Relaxed structures from a DFT study of the Σ15 (5-12)[11-2] symmetric tilt grain boundary in diamond-cubic Si

They can include metastable forms and reference structures, such as a clean host or a free molecule. Learned potentials proposed many of the starting structures, and made any amorphous part.

One form of the boundary (Si124), relaxed in r2SCAN:
124
Lattice="6.6678 0 0 0 12.1737 0 0 0 31.2159" pbc="T T T"
Si 3.818 2.28 0.44
Si 0.479 5.322 0.485
Si 2.7 5.912 0.993
Si 5.995 9.04 0.998
Si 4.907 0.455 1.45
Si 1.543 9.7 1.456
Si 0.466 1.052 1.953
Si 3.846 4.087 1.966
Si 2.69 7.851 2.321
Si 6.051 4.737 2.512
Si 4.86 8.431 3.002
Si 1.518 11.428 3.06
Si 0.517 2.866 3.437
Si 3.782 12.019 3.43
Si 2.741 3.459 3.944
Si 6.029 6.633 3.981
Si 1.613 7.309 4.279
Si 4.783 10.214 4.58
Si 3.902 1.632 4.934
Si 0.325 10.765 5.047
Si 2.727 5.469 5.16
Si 6.136 2.193 5.428
Si 4.829 6.01 5.943
Si 1.559 8.979 5.947
Si 0.541 0.378 6.555
Si 3.494 10.26 6.635
Si 2.903 0.461 6.699
Si 6.036 4.153 6.664
Si 1.407 5.282 7.002
Si 0.787 7.554 7.687
Si 5.15 7.227 7.995
Si 1.93 3.817 8.708
Si 2.606 1.491 8.776
Si 3.992 9.146 8.753
Si 6.253 3.774 8.949
Si 0.588 0.272 8.999
Si 1.832 8.535 9.537
Si 5.147 5.638 9.759
Si 6.058 1.877 10.222
Si 2.995 4.969 10.385
Si 0.67 10.463 10.371
Si 3.877 1.391 10.733
Si 5.088 9.855 10.826
Si 1.809 6.836 11.171
Si 6.251 6.276 11.699
Si 2.877 3.178 11.856
Si 3.938 11.601 11.981
Si 0.612 2.565 12.144
Si 5.103 8.132 12.538
Si 1.709 11.043 12.465
Si 2.909 7.469 13.12
Si 6.199 4.405 13.161
Si 0.637 0.693 13.551
Si 4.009 3.793 13.774
Si 5.071 0.065 13.988
Si 1.74 9.284 14.051
Si 2.871 5.657 14.637
Si 6.196 8.687 14.574
Si 4.009 1.863 15.094
Si 0.658 5.008 15.147
Si 1.758 1.322 15.542
Si 5.081 10.5 15.573
Si 2.85 9.894 16.048
Si 6.189 6.852 16.093
Si 0.673 3.133 16.606
Si 3.968 6.262 16.601
Si 5.125 2.473 17.064
Si 1.761 11.719 17.058
Si 2.822 8.087 17.574
Si 6.202 11.122 17.561
Si 3.977 4.323 17.929
Si 0.616 7.436 18.12
Si 1.808 3.742 18.61
Si 5.15 0.746 18.668
Si 2.886 0.155 19.038
Si 6.151 9.308 19.045
Si 0.638 5.541 19.589
Si 3.926 8.715 19.552
Si 5.055 4.865 19.887
Si 1.884 1.959 20.188
Si 2.765 10.542 20.541
Si 6.342 1.408 20.655
Si 3.941 6.704 20.768
Si 0.532 9.98 21.036
Si 5.109 3.195 21.555
Si 1.839 6.163 21.551
Si 3.174 1.914 22.243
Si 6.127 11.796 22.163
Si 0.631 8.02 22.272
Si 3.765 11.712 22.307
Si 5.261 6.892 22.61
Si 5.881 4.619 23.295
Si 1.518 4.947 23.603
Si 4.737 8.356 24.316
Si 2.675 3.028 24.361
Si 4.061 10.683 24.384
Si 0.414 8.4 24.557
Si 6.08 11.902 24.607
Si 4.836 3.639 25.145
Si 1.521 6.536 25.367
Si 0.61 10.297 25.83
Si 5.998 1.711 25.979
Si 3.673 7.204 25.992
Si 2.791 10.783 26.341
Si 1.579 2.318 26.434
Si 4.858 5.338 26.779
Si 0.416 5.898 27.307
Si 3.791 8.995 27.464
Si 2.73 0.573 27.589
Si 6.056 9.609 27.752
Si 4.959 1.131 28.073
Si 1.565 4.042 28.146
Si 3.758 4.704 28.728
Si 0.469 7.769 28.769
Si 6.031 11.48 29.159
Si 2.659 8.381 29.382
Si 1.597 12.109 29.596
Si 4.928 2.889 29.659
Si 0.472 3.486 30.182
Si 3.797 6.517 30.245
Si 2.659 10.31 30.702
Si 6.01 7.166 30.755
Si 1.587 1.673 31.181
Si 4.91 10.851 31.15

One form of the boundary (Si124), relaxed in r2SCAN:
124
Lattice="6.6678 0 0 0 12.1737 0 0 0 31.1512" pbc="T T T"
Si 4.942 3.589 0.015
Si 3.854 7.113 0.508
Si 0.568 10.148 0.526
Si 6.09 1.734 0.877
Si 2.776 10.804 1.053
Si 1.593 2.332 1.53
Si 4.909 5.316 1.618
Si 0.508 5.914 1.984
Si 3.909 8.933 1.98
Si 2.768 0.539 2.499
Si 6.129 9.52 2.509
Si 5.022 1.178 2.837
Si 1.498 4.098 3.12
Si 0.622 7.699 3.507
Si 3.705 4.638 3.596
Si 6.116 11.511 3.755
Si 2.864 8.276 3.971
Si 4.931 2.841 4.5
Si 1.598 12.084 4.46
Si 3.914 6.444 5.077
Si 0.191 4.142 5.162
Si 2.853 10.242 5.215
Si 6.276 6.496 5.26
Si 4.89 11.288 5.684
Si 4.164 1.423 6.262
Si 1.832 1.145 6.519
Si 6.105 9.8 7.04
Si 1.857 9.78 7.221
Si 0.666 3.065 7.283
Si 5.896 7.462 7.358
Si 3.822 6.381 7.503
Si 5.154 2.487 8.078
Si 1.684 11.799 8.324
Si 2.654 8.081 8.634
Si 3.958 4.407 8.894
Si 6.216 11.121 8.962
Si 0.526 7.471 9.299
Si 1.722 3.779 9.363
Si 5.035 0.799 9.718
Si 2.846 0.209 10.233
Si 6.162 9.286 10.375
Si 0.57 5.516 10.536
Si 3.879 8.713 10.592
Si 4.994 4.983 10.983
Si 1.692 2.058 11.063
Si 6.172 1.404 11.653
Si 2.803 10.512 11.679
Si 3.907 6.825 12.017
Si 0.614 9.9 12.299
Si 1.693 6.174 12.525
Si 5.009 3.225 12.576
Si 2.798 2.619 13.092
Si 6.144 11.764 13.164
Si 0.616 7.973 13.618
Si 3.931 11.112 13.662
Si 5.026 7.435 14.029
Si 1.694 4.435 14.102
Si 2.796 0.784 14.606
Si 6.127 3.832 14.572
Si 0.576 0.201 15.124
Si 3.942 9.232 15.11
Si 5.035 5.662 15.566
Si 1.726 8.585 15.59
Si 6.1 2.026 16.102
Si 2.814 5.06 16.084
Si 0.577 10.439 16.452
Si 3.892 1.37 16.628
Si 5.075 9.841 17.106
Si 1.759 6.858 17.194
Si 2.759 3.24 17.556
Si 6.16 6.26 17.56
Si 0.539 2.654 18.084
Si 3.9 11.635 18.074
Si 1.645 10.996 18.413
Si 5.17 8.076 18.696
Si 6.046 4.475 19.082
Si 2.963 7.536 19.172
Si 0.552 0.662 19.331
Si 3.804 3.898 19.547
Si 5.069 0.09 20.035
Si 1.737 9.332 20.076
Si 2.754 5.73 20.653
Si 6.477 8.032 20.738
Si 3.815 1.931 20.79
Si 0.392 5.678 20.835
Si 1.778 0.886 21.259
Si 2.504 10.751 21.837
Si 4.836 11.028 22.095
Si 0.563 2.374 22.616
Si 4.811 2.394 22.796
Si 0.771 4.712 22.934
Si 6.002 9.108 22.859
Si 2.846 5.792 23.078
Si 1.513 9.686 23.654
Si 4.983 0.374 23.899
Si 4.014 4.093 24.209
Si 0.452 1.052 24.537
Si 2.71 7.766 24.47
Si 6.142 4.703 24.875
Si 4.946 8.394 24.938
Si 1.632 11.375 25.294
Si 3.821 11.965 25.808
Si 0.506 2.887 25.951
Si 6.098 6.657 26.111
Si 2.789 3.461 26.168
Si 1.674 7.191 26.558
Si 4.975 10.116 26.639
Si 0.496 10.77 27.228
Si 3.865 1.661 27.254
Si 2.761 5.348 27.592
Si 6.054 2.274 27.874
Si 4.974 6 28.1
Si 1.659 8.948 28.151
Si 0.524 0.41 28.74
Si 3.87 9.554 28.667
Si 2.737 1.062 29.238
Si 6.052 4.201 29.194
Si 1.642 4.739 29.605
Si 4.974 7.739 29.677
Si 0.541 8.341 30.147
Si 3.872 11.39 30.181
Si 2.726 2.941 30.686
Si 6.092 11.973 30.699
Si 1.632 6.512 31.142

One form of the boundary (Si124), relaxed in r2SCAN:
124
Lattice="6.6678 0 0 0 12.1737 0 0 0 31.1519" pbc="T T T"
Si 5.117 9.263 0.047
Si 1.777 0.045 0.103
Si 0.722 3.761 0.309
Si 4.012 0.671 0.537
Si 2.909 4.382 0.926
Si 6.29 7.442 0.971
Si 1.815 8.114 1.553
Si 5.08 11.024 1.631
Si 3.992 2.544 1.938
Si 0.642 11.583 2.109
Si 6.261 3.143 2.233
Si 2.962 6.251 2.382
Si 5.189 6.796 2.917
Si 1.792 9.842 3.264
Si 0.577 1.358 3.378
Si 6.373 4.925 3.717
Si 4.042 10.455 3.73
Si 2.789 1.845 3.861
Si 1.866 5.593 4.315
Si 5.191 8.51 4.531
Si 3.989 0.262 5.132
Si 2.982 3.738 5.142
Si 0.681 9.104 5.317
Si 6.03 1.437 5.393
Si 5.332 3.78 5.423
Si 1.83 7.197 6.055
Si 4.124 7.549 6.37
Si 4.731 5.286 7.075
Si 0.478 0.367 7.181
Si 2.927 0.31 7.303
Si 2.678 4.178 7.409
Si 0.164 10.179 7.446
Si 1.471 6.036 8.119
Si 4.825 9.027 8.094
Si 2.744 2.26 8.687
Si 6.032 5.516 8.917
Si 3.577 10.838 8.935
Si 0.52 1.675 9.156
Si 1.419 10.183 9.514
Si 4.901 7.36 9.778
Si 6.024 3.5 10.128
Si 2.662 6.65 10.088
Si 3.827 2.899 10.649
Si 0.408 12.028 10.616
Si 4.795 11.474 10.94
Si 1.488 8.43 11.092
Si 2.676 4.76 11.556
Si 5.974 7.877 11.744
Si 3.758 1.071 12.107
Si 0.474 4.109 12.102
Si 1.526 0.473 12.601
Si 4.827 9.743 12.569
Si 5.985 5.935 13.067
Si 2.625 9.063 13.073
Si 0.442 2.298 13.622
Si 3.768 5.342 13.581
Si 4.878 1.69 14.095
Si 1.533 10.876 14.123
Si 2.634 7.187 14.524
Si 5.945 10.34 14.553
Si 0.417 6.545 15.029
Si 3.761 3.504 15.094
Si 1.551 2.911 15.623
Si 4.89 12.128 15.679
Si 5.945 8.412 15.885
Si 2.656 11.503 16.113
Si 0.377 4.732 16.547
Si 3.759 7.792 16.502
Si 4.852 4.06 17.129
Si 1.588 1.149 17.207
Si 2.675 9.629 17.514
Si 6.026 0.591 17.685
Si 0.407 9.031 17.809
Si 3.706 5.922 17.958
Si 1.479 5.378 18.493
Si 4.876 2.332 18.84
Si 6.091 10.815 18.954
Si 2.626 1.719 19.305
Si 0.295 7.249 19.293
Si 3.879 10.329 19.437
Si 4.802 6.58 19.891
Si 1.477 3.663 20.107
Si 3.686 8.435 20.718
Si 2.679 11.912 20.708
Si 5.987 3.07 20.893
Si 1.335 8.393 20.999
Si 0.638 10.736 20.969
Si 4.838 4.977 21.631
Si 2.544 4.624 21.946
Si 1.937 6.888 22.651
Si 6.19 11.807 22.757
Si 3.741 11.863 22.879
Si 6.503 1.994 23.022
Si 3.99 7.996 22.985
Si 1.843 3.147 23.67
Si 5.197 6.138 23.695
Si 3.923 9.914 24.263
Si 3.091 1.335 24.511
Si 0.636 6.658 24.493
Si 6.147 10.499 24.732
Si 5.248 1.991 25.09
Si 1.767 4.814 25.354
Si 4.006 5.523 25.664
Si 0.644 8.674 25.704
Si 6.259 0.146 26.192
Si 2.84 9.274 26.225
Si 1.873 0.699 26.516
Si 5.18 3.744 26.668
Si 3.992 7.413 27.132
Si 0.694 4.297 27.32
Si 6.194 8.065 27.678
Si 2.91 11.103 27.683
Si 1.841 2.431 28.145
Si 5.141 11.701 28.177
Si 4.043 3.111 28.649
Si 0.683 6.239 28.643
Si 2.9 6.831 29.157
Si 6.225 9.876 29.198
Si 5.134 1.298 29.699
Si 1.79 10.483 29.671
Si 0.722 1.834 30.129
Si 4.033 4.986 30.1
Si 6.251 5.629 30.605
Si 2.907 8.67 30.67

One form of the boundary (Si244), relaxed in r2SCAN:
244
Lattice="13.3356 0 0 6.6678 12.1737 0 0 0 30.6062" pbc="T T T"
Si 4.876 4.414 0.284
Si 11.551 4.452 0.317
Si 14.896 7.443 0.322
Si 8.231 7.46 0.312
Si 7.179 11.148 0.658
Si 13.78 11.062 0.733
Si 10.458 8.043 0.825
Si 17.125 8.047 0.801
Si 15.989 11.759 1.165
Si 5.978 2.575 1.259
Si 12.647 2.599 1.264
Si 9.393 11.7 1.264
Si 8.2 3.169 1.689
Si 14.862 3.189 1.773
Si 4.887 6.203 1.805
Si 11.555 6.243 1.882
Si 17.166 10.001 2.13
Si 7.114 6.84 2.272
Si 13.809 6.831 2.329
Si 10.476 9.864 2.347
Si 6.03 10.582 2.599
Si 2.681 1.369 2.705
Si 9.334 1.369 2.674
Si 12.73 10.434 2.776
Si 8.21 4.954 3.197
Si 4.877 2.005 3.278
Si 11.528 2.011 3.265
Si 14.863 4.984 3.327
Si 7.1 8.78 3.61
Si 3.763 5.515 3.77
Si 10.375 5.566 3.834
Si 13.973 8.661 3.796
Si 16.149 9.425 4.131
Si 5.975 0.141 4.17
Si 12.666 0.163 4.151
Si 9.241 9.297 4.332
Si 8.188 0.799 4.616
Si 1.557 0.776 4.653
Si 4.968 3.783 4.886
Si 11.582 3.778 4.874
Si 17.212 7.478 4.975
Si 7.207 4.421 5.26
Si 13.782 4.435 5.378
Si 9.602 7.193 5.363
Si 6.043 8.053 5.525
Si 9.21 11.168 5.836
Si 15.884 11.232 5.763
Si 1.721 2.578 6.135
Si 8.406 2.578 6.111
Si 14.056 8.275 6.14
Si 11.511 11.567 6.087
Si 18.141 11.695 6.064
Si 7.5 6.453 6.432
Si 3.938 3.031 6.899
Si 10.6 3.058 6.923
Si 13.227 6.225 6.904
Si 12.202 9.465 6.935
Si 16.343 8.096 7.012
Si 18.357 9.552 6.973
Si 11.124 7.335 7.072
Si 5.146 1.123 7.69
Si 11.807 1.173 7.704
Si 7.435 1.574 7.932
Si 14.1 1.557 7.948
Si 8.208 11.421 8.056
Si 14.948 11.48 8.063
Si 16.335 6.591 8.832
Si 6.252 10.243 8.793
Si 9.904 6.55 8.921
Si 7.551 6.56 8.882
Si 13.038 10.288 8.883
Si 3.601 4.207 8.953
Si 10.303 4.158 9.03
Si 14.02 6.452 9.141
Si 1.686 2.901 9.669
Si 8.349 2.896 9.669
Si 11.694 12.042 9.682
Si 18.382 12.059 9.682
Si 6.364 8.292 10.068
Si 9.487 11.421 10.077
Si 16.187 11.462 10.099
Si 13.036 8.342 10.193
Si 7.212 4.768 10.467
Si 13.841 4.67 10.637
Si 17.426 7.714 10.593
Si 10.804 7.73 10.706
Si 4.991 4.179 10.945
Si 11.634 4.099 11.036
Si 1.822 1.103 11.168
Si 8.46 1.11 11.184
Si 9.548 9.547 11.524
Si 16.257 9.569 11.536
Si 6.204 0.528 11.61
Si 12.904 0.514 11.605
Si 3.981 5.945 12.129
Si 7.365 8.902 12.103
Si 10.66 5.919 12.172
Si 14.074 8.958 12.171
Si 5.078 2.371 12.528
Si 8.392 5.337 12.521
Si 11.726 2.304 12.566
Si 15.071 5.326 12.575
Si 6.246 10.78 13.026
Si 2.903 1.703 13.135
Si 12.899 10.819 13.07
Si 9.544 1.687 13.161
Si 10.666 10.174 13.507
Si 17.358 10.197 13.549
Si 7.328 7.117 13.628
Si 13.998 7.132 13.632
Si 8.432 3.544 14.094
Si 15.099 3.528 14.103
Si 5.102 6.526 14.116
Si 11.775 6.516 14.134
Si 6.2 2.949 14.543
Si 12.86 2.918 14.546
Si 9.563 11.989 14.519
Si 16.216 12.01 14.578
Si 10.653 8.365 15.042
Si 7.338 11.379 15.027
Si 17.348 8.373 15.077
Si 14.003 11.431 15.075
Si 5.107 4.731 15.625
Si 11.773 4.714 15.615
Si 8.452 7.721 15.62
Si 15.128 7.76 15.587
Si 12.824 1.026 15.961
Si 6.223 1.111 16.037
Si 2.879 4.127 16.104
Si 9.546 4.13 16.128
Si 4.014 0.414 16.468
Si 10.61 0.474 16.567
Si 7.357 9.575 16.567
Si 14.026 9.599 16.562
Si 11.803 9.005 16.992
Si 15.117 5.971 17.108
Si 5.141 8.984 17.076
Si 8.448 5.931 17.185
Si 2.837 2.173 17.433
Si 9.527 2.31 17.65
Si 6.194 5.343 17.632
Si 12.889 5.334 17.576
Si 13.974 1.592 17.902
Si 10.67 10.805 17.977
Si 17.322 10.805 18.008
Si 7.273 1.739 18.079
Si 11.794 7.22 18.5
Si 5.14 7.19 18.63
Si 8.476 10.163 18.568
Si 15.126 10.169 18.581
Si 12.904 3.394 18.913
Si 6.03 3.513 19.099
Si 9.629 6.608 19.137
Si 16.24 6.659 19.073
Si 3.855 2.749 19.434
Si 7.337 12.01 19.454
Si 14.029 12.033 19.473
Si 10.762 2.877 19.635
Si 11.815 11.375 19.919
Si 18.446 11.398 19.956
Si 8.422 8.396 20.177
Si 15.035 8.391 20.189
Si 2.791 4.696 20.278
Si 12.796 7.753 20.563
Si 10.401 4.981 20.666
Si 6.222 7.738 20.681
Si 13.96 4.121 20.828
Si 4.119 0.942 21.066
Si 10.794 1.006 21.14
Si 1.862 0.479 21.367
Si 8.492 0.607 21.391
Si 5.947 3.899 21.443
Si 11.597 9.595 21.414
Si 18.283 9.595 21.438
Si 12.504 5.721 21.735
Si 7.801 2.709 22.238
Si 6.777 5.949 22.207
Si 9.404 9.116 22.226
Si 16.065 9.142 22.202
Si 1.646 2.622 22.276
Si 3.661 4.078 22.315
Si 8.879 4.838 22.375
Si 8.197 11 23.007
Si 14.858 11.051 22.993
Si 12.568 10.6 23.235
Si 5.903 10.617 23.251
Si 5.056 0.693 23.366
Si 11.795 0.753 23.359
Si 13.751 1.931 24.096
Si 3.668 5.583 24.135
Si 6.966 1.886 24.186
Si 10.1 5.624 24.224
Si 12.452 5.613 24.185
Si 9.701 8.015 24.334
Si 16.403 7.967 24.256
Si 5.984 5.721 24.445
Si 1.622 0.115 24.985
Si 8.31 0.132 24.985
Si 11.654 9.278 24.973
Si 18.317 9.273 24.972
Si 3.816 0.712 25.402
Si 10.516 0.752 25.381
Si 13.64 3.882 25.371
Si 6.968 3.832 25.496
Si 12.791 7.405 25.77
Si 2.577 4.46 25.897
Si 6.162 7.504 25.94
Si 9.199 4.444 26.009
Si 15.012 7.995 26.248
Si 8.37 8.075 26.339
Si 11.543 11.064 26.487
Si 18.182 11.07 26.472
Si 3.747 2.605 26.839
Si 10.456 2.627 26.827
Si 13.799 11.645 26.913
Si 7.1 11.66 26.908
Si 12.639 3.272 27.406
Si 16.022 6.228 27.432
Si 5.929 3.216 27.474
Si 9.344 6.255 27.475
Si 11.611 6.837 27.824
Si 14.925 9.803 27.831
Si 4.932 6.848 27.878
Si 8.277 9.87 27.87
Si 13.758 1.394 28.329
Si 7.105 1.354 28.373
Si 17.1 10.47 28.438
Si 10.46 10.487 28.464
Si 9.337 2 28.81
Si 2.645 1.977 28.852
Si 6.006 5.042 28.935
Si 12.675 5.057 28.931
Si 14.902 5.647 29.419
Si 8.228 5.658 29.437
Si 4.904 8.646 29.406
Si 11.571 8.629 29.397
Si 10.44 0.185 29.822
Si 13.804 9.225 29.846
Si 7.143 9.256 29.849
Si 3.787 0.164 29.881
Si 12.666 0.794 30.331
Si 9.35 3.809 30.346
Si 6.001 0.742 30.378
Si 2.655 3.8 30.381

The cleaved cell (Si124), relaxed in r2SCAN:
124
Lattice="6.6678 0 0 0 12.1737 0 0 0 44.2159" pbc="T T F"
Si 5.944 4.008 6.976
Si 1.517 3.791 7.319
Si 0.472 0.178 7.457
Si 2.245 1.556 7.546
Si 4.359 8.344 7.62
Si 4.987 5.941 8.18
Si 6.191 2.135 8.524
Si 2.247 8.664 8.464
Si 2.896 5.028 8.716
Si 0.765 10.485 8.955
Si 3.995 1.406 9.072
Si 5.202 9.706 9.425
Si 1.662 6.775 9.657
Si 2.853 3.174 10.196
Si 6.135 6.213 10.208
Si 4.032 11.594 10.394
Si 0.597 2.586 10.593
Si 1.807 11.072 11.002
Si 5.115 8.083 11.153
Si 2.876 7.453 11.591
Si 6.191 4.376 11.668
Si 0.665 0.72 12.013
Si 3.982 3.778 12.175
Si 5.108 0.056 12.434
Si 1.762 9.284 12.553
Si 2.859 5.631 13.099
Si 6.229 8.668 13.131
Si 4.008 1.854 13.517
Si 0.653 5.003 13.643
Si 1.771 1.322 14.013
Si 5.093 10.503 14.05
Si 2.871 9.88 14.543
Si 6.212 6.837 14.625
Si 0.685 3.126 15.088
Si 3.977 6.245 15.067
Si 5.127 2.471 15.502
Si 1.77 11.713 15.527
Si 6.211 11.122 16.035
Si 2.838 8.07 16.058
Si 3.987 4.311 16.398
Si 0.637 7.425 16.635
Si 5.153 0.749 17.124
Si 1.819 3.735 17.09
Si 2.894 0.15 17.509
Si 6.164 9.309 17.525
Si 3.944 8.704 18.032
Si 0.656 5.528 18.084
Si 5.068 4.855 18.359
Si 1.893 1.95 18.664
Si 2.78 10.535 19.013
Si 6.347 1.406 19.119
Si 3.958 6.694 19.245
Si 0.546 9.979 19.514
Si 5.117 3.189 20.03
Si 1.859 6.152 20.037
Si 6.137 11.795 20.636
Si 3.184 1.905 20.719
Si 0.65 8.015 20.747
Si 3.776 11.704 20.784
Si 5.28 6.885 21.084
Si 5.894 4.612 21.772
Si 1.534 4.935 22.082
Si 2.69 3.014 22.841
Si 4.756 8.354 22.787
Si 4.076 10.679 22.864
Si 0.432 8.397 23.031
Si 6.094 11.902 23.084
Si 4.849 3.633 23.624
Si 1.54 6.531 23.834
Si 0.627 10.295 24.304
Si 6.007 1.708 24.464
Si 3.691 7.199 24.46
Si 2.808 10.774 24.827
Si 1.592 2.302 24.914
Si 4.873 5.338 25.253
Si 0.435 5.889 25.766
Si 3.812 8.98 25.942
Si 2.74 0.56 26.085
Si 6.073 9.606 26.227
Si 4.966 1.133 26.562
Si 1.581 4.035 26.608
Si 3.769 4.705 27.202
Si 0.492 7.756 27.222
Si 6.044 11.481 27.635
Si 2.681 8.358 27.859
Si 4.933 2.9 28.145
Si 1.607 12.096 28.101
Si 0.487 3.482 28.635
Si 3.807 6.495 28.746
Si 6.033 7.144 29.194
Si 2.686 10.282 29.182
Si 4.928 10.864 29.625
Si 1.598 1.689 29.665
Si 3.819 2.304 30.15
Si 0.488 5.3 30.158
Si 6.018 9.025 30.621
Si 2.701 5.871 30.72
Si 4.938 0.497 31.128
Si 1.561 9.657 31.146
Si 0.482 1.103 31.664
Si 3.827 4.056 31.755
Si 2.68 7.794 32.063
Si 6.053 4.714 32.174
Si 4.889 8.389 32.584
Si 1.581 11.461 32.665
Si 3.822 12.085 33.099
Si 0.524 2.901 33.202
Si 5.978 6.581 33.613
Si 2.75 3.422 33.805
Si 1.555 7.187 34.038
Si 4.838 10.218 34.05
Si 0.367 10.782 34.596
Si 3.911 1.543 34.807
Si 2.707 5.407 35.134
Si 6.148 2.319 35.255
Si 1.604 9.035 35.529
Si 4.902 6.127 35.684
Si 0.96 0.504 35.771
Si 3.692 9.949 36.073
Si 3.07 0.191 36.625
Si 0.961 5.55 36.665
Si 5.853 4.177 36.757
Si 0.23 7.781 36.908
Si 4.656 7.992 37.24

The cleaved cell (Si124, net moment 1 μB), relaxed in r2SCAN with forces of up to 0.19 eV/Å left:
124
Lattice="6.6678 0 0 0 12.1737 0 0 0 44.2159" pbc="T T F"
Si 2.031 3.725 6.849
Si 5.867 7.634 6.881
Si 0.465 0.067 7.457
Si 2.211 1.524 7.686
Si 6.593 3.871 7.659
Si 4.008 8.646 7.913
Si 1.508 8.51 8.097
Si 5.244 5.721 8.179
Si 6.145 1.851 8.648
Si 2.996 4.974 8.641
Si 0.667 10.505 9.087
Si 3.937 1.36 9.229
Si 5.081 9.883 9.62
Si 1.812 6.769 9.664
Si 2.901 3.227 10.251
Si 6.262 6.202 10.259
Si 0.634 2.602 10.647
Si 3.936 11.666 10.64
Si 1.72 11.061 11.126
Si 5.136 8.062 11.179
Si 2.909 7.427 11.644
Si 6.214 4.379 11.743
Si 0.648 0.743 12.117
Si 3.996 3.789 12.252
Si 5.089 0.113 12.602
Si 1.771 9.254 12.634
Si 2.872 5.636 13.179
Si 6.231 8.655 13.187
Si 3.998 1.904 13.652
Si 0.667 5.001 13.726
Si 1.761 1.347 14.116
Si 5.106 10.498 14.141
Si 2.878 9.875 14.623
Si 6.211 6.835 14.698
Si 0.679 3.142 15.194
Si 3.975 6.25 15.153
Si 5.123 2.499 15.626
Si 1.776 11.714 15.61
Si 2.843 8.076 16.15
Si 6.219 11.119 16.129
Si 3.981 4.334 16.508
Si 0.637 7.432 16.714
Si 5.157 0.75 17.217
Si 1.816 3.748 17.194
Si 2.895 0.153 17.597
Si 6.168 9.31 17.623
Si 3.945 8.712 18.126
Si 0.652 5.543 18.18
Si 5.065 4.874 18.464
Si 1.893 1.955 18.756
Si 2.78 10.543 19.106
Si 6.348 1.41 19.214
Si 3.956 6.71 19.35
Si 0.548 9.984 19.612
Si 5.118 3.196 20.123
Si 1.855 6.166 20.136
Si 6.138 11.801 20.733
Si 3.185 1.912 20.811
Si 0.648 8.026 20.851
Si 3.777 11.711 20.878
Si 5.278 6.893 21.188
Si 5.894 4.617 21.867
Si 1.532 4.944 22.179
Si 2.688 3.022 22.933
Si 4.753 8.36 22.891
Si 4.072 10.685 22.959
Si 0.429 8.406 23.136
Si 6.089 11.909 23.183
Si 4.848 3.639 23.719
Si 1.537 6.538 23.936
Si 0.622 10.304 24.408
Si 6.004 1.715 24.562
Si 3.688 7.205 24.564
Si 2.804 10.784 24.921
Si 1.591 2.31 25.005
Si 4.872 5.34 25.351
Si 0.432 5.898 25.87
Si 3.807 8.992 26.038
Si 2.739 0.57 26.179
Si 6.068 9.615 26.331
Si 4.964 1.141 26.664
Si 1.579 4.038 26.701
Si 3.766 4.708 27.299
Si 0.49 7.768 27.327
Si 6.043 11.492 27.739
Si 2.681 8.376 27.956
Si 1.61 12.105 28.195
Si 4.927 2.904 28.254
Si 0.486 3.484 28.729
Si 3.807 6.508 28.826
Si 6.029 7.152 29.299
Si 2.688 10.298 29.284
Si 4.932 10.877 29.737
Si 1.585 1.688 29.765
Si 0.498 5.305 30.242
Si 3.798 2.314 30.263
Si 6.029 9.036 30.73
Si 2.709 5.903 30.799
Si 4.921 0.509 31.247
Si 1.569 9.668 31.244
Si 0.482 1.104 31.778
Si 3.822 4.096 31.836
Si 2.715 7.819 32.152
Si 6.065 4.702 32.251
Si 4.923 8.391 32.707
Si 1.504 11.424 32.797
Si 3.753 12.063 33.213
Si 0.538 2.915 33.313
Si 6.088 6.573 33.654
Si 2.753 3.573 33.912
Si 1.652 7.215 34.128
Si 4.794 10.189 34.228
Si 3.888 1.679 34.796
Si 0.365 10.825 34.807
Si 6.142 2.194 35.315
Si 2.859 5.547 35.306
Si 5.23 6.151 35.798
Si 1.248 8.826 35.772
Si 3.158 10.182 35.9
Si 2.566 0.253 36.102
Si 0.332 0.327 36.473
Si 6.119 4.155 36.578
Si 1.088 5.662 36.835
Si 6.503 7.601 37.367
